Relaxed surfaces of InSe2MgCdAs (P63mc)

Miller indices refer to the conventional cell with roughly a = 4.3 Å, c = 21.1 Å. A slab's termination, or an adsorbate's site, needn't be the most stable one. Unless it was free, the lattice is the bulk crystal's, which may come from another functional.

A (10-10) slab (6 As, 6 Cd, 6 In, 6 Mg and 12 Se atoms), relaxed in r2SCAN:
36
Lattice="4.2903 0 0 0 21.0234 0 0 0 23.0494" pbc="T T F"
As 2.145 9.847 6.806
Se 2.145 16.594 6.931
Se 2.145 2.719 7.091
Cd 2.145 7.457 7.705
In 2.145 0.306 7.831
Mg 2.145 14.305 7.831
In 0 10.361 8.211
Mg 0 3.472 8.335
Cd 0 17.298 8.274
Se 0 6.037 8.411
As 0 20.034 8.456
Se 0 13.145 8.566
Se 0 2.582 10.807
As 0 9.614 10.788
Se 0 16.48 10.86
Cd 0 6.972 10.955
Mg 0 13.92 11.042
In 0 20.888 11.002
Mg 2.145 3.409 12.007
In 2.145 10.376 12.047
Cd 2.145 17.484 12.094
Se 2.145 5.968 12.189
Se 2.145 13.094 12.242
As 2.145 20.126 12.261
Se 2.145 2.633 14.483
As 2.145 9.522 14.593
Se 2.145 16.548 14.638
Mg 2.145 13.984 14.715
Cd 2.145 6.786 14.776
In 2.145 20.873 14.838
Mg 0 3.793 15.218
In 0 10.818 15.218
Cd 0 17.969 15.344
Se 0 13.23 15.958
Se 0 6.083 16.118
As 0 20.359 16.243

A (11-20) slab (10 As, 10 Cd, 10 In, 10 Mg and 20 Se atoms), relaxed in r2SCAN:
60
Lattice="7.4309 0 0 0 21.0234 0 0 0 22.9605" pbc="T T F"
As 6.028 9.774 6.891
As 1.403 20.286 6.891
Se 1.342 6.074 6.993
Se 6.089 16.586 6.993
Se 6.067 2.642 7.181
Se 1.364 13.154 7.181
Cd 6.594 7.347 7.615
Cd 0.837 17.859 7.615
In 6.584 0.164 7.701
Mg 0.832 3.759 7.694
In 0.847 10.676 7.701
Mg 6.599 14.271 7.694
Cd 2.466 6.895 9.239
In 5.039 10.417 9.236
Cd 4.965 17.406 9.239
In 2.392 20.928 9.236
Mg 4.903 3.433 9.325
Se 4.997 6 9.293
As 2.539 9.57 9.321
Mg 2.528 13.945 9.325
Se 2.434 16.512 9.293
As 4.892 20.082 9.321
Se 2.426 2.633 9.352
Se 5.005 13.144 9.352
Se 6.138 2.603 11.48
Mg 1.193 3.419 11.48
Se 1.256 5.981 11.48
Cd 6.183 6.973 11.48
As 6.199 9.633 11.48
In 1.29 10.395 11.48
Se 1.293 13.115 11.48
Mg 6.238 13.93 11.48
Se 6.175 16.493 11.48
Cd 1.247 17.484 11.48
As 1.232 20.145 11.48
In 6.14 20.907 11.48
Se 2.426 2.633 13.608
Mg 4.903 3.433 13.636
As 2.539 9.57 13.64
Se 5.005 13.144 13.608
Mg 2.528 13.945 13.636
As 4.892 20.082 13.64
Se 4.997 6 13.668
Cd 2.466 6.895 13.722
In 5.039 10.417 13.724
Se 2.434 16.512 13.668
Cd 4.965 17.406 13.722
In 2.392 20.928 13.724
In 6.584 0.164 15.259
Mg 0.832 3.759 15.267
Cd 6.594 7.347 15.345
In 0.847 10.676 15.259
Mg 6.599 14.271 15.267
Cd 0.837 17.859 15.345
Se 6.067 2.642 15.779
Se 1.364 13.154 15.779
Se 1.342 6.074 15.968
Se 6.089 16.586 15.968
As 6.028 9.774 16.07
As 1.403 20.286 16.07

A (21-30) slab (16 As, 16 Cd, 16 In, 16 Mg and 32 Se atoms), relaxed in r2SCAN:
96
Lattice="11.3509 0 0 0 21.0234 0 0 0 24.6783" pbc="T T F"
As 2.306 9.785 6.861
Se 2.371 16.601 6.983
Se 2.316 2.679 7.162
As 5.078 20.289 7.42
Se 4.987 6.093 7.502
Cd 2.734 7.376 7.702
Se 4.96 13.16 7.709
In 2.742 0.225 7.798
Mg 2.729 14.307 7.831
Cd 4.376 17.863 8.034
Mg 4.378 3.777 8.098
In 4.339 10.676 8.109
As 9.636 9.809 8.216
Se 9.624 16.571 8.315
Se 9.653 2.672 8.493
In 0.743 10.345 8.916
Cd 0.718 17.318 8.918
Mg 0.705 3.432 9.022
Se 0.84 6.009 9.046
Cd 9.938 7.403 9.059
Mg 9.957 14.272 9.12
As 0.821 20.036 9.065
In 9.909 0.239 9.158
Se 0.877 13.132 9.164
Cd 5.673 6.95 9.903
In 5.62 20.942 9.903
Se 5.666 2.643 10.001
As 5.763 9.61 9.994
Mg 5.717 13.946 10.019
Se 5.663 16.516 9.958
In 8.276 10.425 10.337
Mg 8.121 3.458 10.402
Se 8.143 6.016 10.43
Cd 8.192 17.384 10.354
Se 8.148 13.144 10.503
As 8.05 20.06 10.457
Se 1.606 2.585 11.35
As 1.65 9.616 11.323
Se 1.614 16.484 11.353
Cd 1.642 6.96 11.454
Mg 1.675 13.92 11.516
In 1.618 20.884 11.476
Mg 4.035 3.418 11.854
Se 4.088 5.977 11.878
In 4.108 10.398 11.865
Se 4.112 13.114 11.926
Cd 4.07 17.477 11.867
As 4.085 20.134 11.897
Se 8.86 2.603 12.753
Cd 8.902 6.965 12.811
As 8.887 9.622 12.781
Mg 8.938 13.929 12.824
Se 8.884 16.489 12.8
In 8.864 20.91 12.814
Mg 11.298 3.408 13.163
In 0.003 10.372 13.202
Cd 11.33 17.472 13.224
Se 0.008 5.973 13.325
Se 0.016 13.097 13.328
As 11.322 20.128 13.355
Se 4.824 2.632 14.175
As 4.923 9.548 14.221
Se 4.829 16.528 14.248
Cd 4.78 6.872 14.324
Mg 4.851 13.97 14.276
In 4.696 20.936 14.341
Mg 7.256 3.434 14.659
Se 7.309 6.005 14.72
Se 7.307 13.155 14.677
As 7.209 20.122 14.684
In 7.353 10.43 14.775
Cd 7.299 17.462 14.775
Se 0.745 2.62 15.514
In 3.063 10.751 15.521
Mg 3.015 3.76 15.559
As 0.801 9.525 15.614
Se 0.782 16.52 15.632
Cd 3.035 17.915 15.619
Mg 0.916 13.943 15.657
Cd 0.903 6.806 15.76
In 0.878 20.857 15.762
Se 3.319 13.184 16.185
Se 3.348 6.06 16.363
As 3.337 20.321 16.462
In 8.634 0.165 16.569
Cd 8.596 7.351 16.644
Mg 8.595 14.289 16.58
Mg 10.244 3.795 16.848
In 10.23 10.737 16.881
Se 8.012 2.649 16.97
Cd 10.239 17.888 16.976
Se 7.986 16.605 17.176
As 7.894 9.777 17.258
Se 10.656 13.191 17.516
Se 10.602 6.09 17.696
As 10.667 20.297 17.817

A (20-21) slab (12 As, 12 Cd, 12 In, 12 Mg and 24 Se atoms), relaxed in r2SCAN with the first 29 atoms held:
72
Lattice="4.2903 0 0 2.1451 42.2107 0 0 0 26.4091" pbc="T T F"
Se 4.29 16.062 11.115
Mg 2.145 2.943 11.199
Se 2.145 5.482 11.424
In 4.29 20.511 11.509
Se 4.29 23.191 11.745
In 2.145 9.932 11.817
Se 2.145 12.611 12.054
Cd 4.29 27.519 12.128
Cd 2.145 16.939 12.436
As 4.29 30.153 12.361
As 2.145 19.573 12.669
Mg 4.29 34.464 12.742
Mg 2.145 23.885 13.05
Se 4.29 37.004 12.966
Se 2.145 26.424 13.274
In 4.29 41.453 13.359
Se 2.145 1.922 13.596
In 2.145 30.873 13.668
Se 2.145 33.553 13.904
Cd 2.145 6.25 13.978
As 2.145 8.884 14.211
Cd 2.145 37.881 14.287
As 2.145 40.515 14.52
Mg 2.145 13.196 14.592
Se 2.145 15.735 14.816
Mg 4.29 2.616 14.901
Se 4.29 5.155 15.125
In 2.145 20.184 15.21
Se 2.145 22.864 15.446
Se 2.145 16.573 7.182
Mg 2.145 14.157 7.852
Se 2.145 23.662 8.028
Se 4.29 12.937 8.369
As 2.145 30.767 8.387
In 2.145 21.164 8.459
Cd 4.29 16.996 8.599
As 4.29 19.81 8.927
Cd 2.145 28.286 8.983
Se 2.145 37.495 9.034
Mg 4.29 24.248 9.332
Se 4.29 26.819 9.541
Mg 2.145 35.102 9.608
In 4.29 31.096 9.848
Se 4.29 2.357 9.871
Se 4.29 33.899 10.239
In 2.145 42.085 10.267
As 4.29 9.439 10.363
Cd 4.29 38.014 10.458
Mg 4.29 13.461 10.84
As 4.29 40.75 10.773
Cd 4.29 6.974 10.905
In 4.29 9.915 15.318
Cd 4.29 17.122 15.57
Se 4.29 12.408 15.81
Cd 2.145 27.003 15.907
As 2.145 29.759 16.111
Mg 4.29 23.966 16.254
Mg 2.145 34.204 16.448
As 4.29 19.473 16.591
Se 2.145 36.765 16.733
In 4.29 31.003 16.813
In 2.145 41.046 17.149
Se 4.29 26.227 17.22
Se 4.29 1.721 17.319
Cd 4.29 38.136 17.51
Cd 4.29 5.911 17.63
Se 4.29 33.386 17.644
As 4.29 8.595 17.785
Mg 2.145 2.864 18.054
As 4.29 40.477 18.534
Se 2.145 5.132 19.101
In 2.145 8.135 19.133
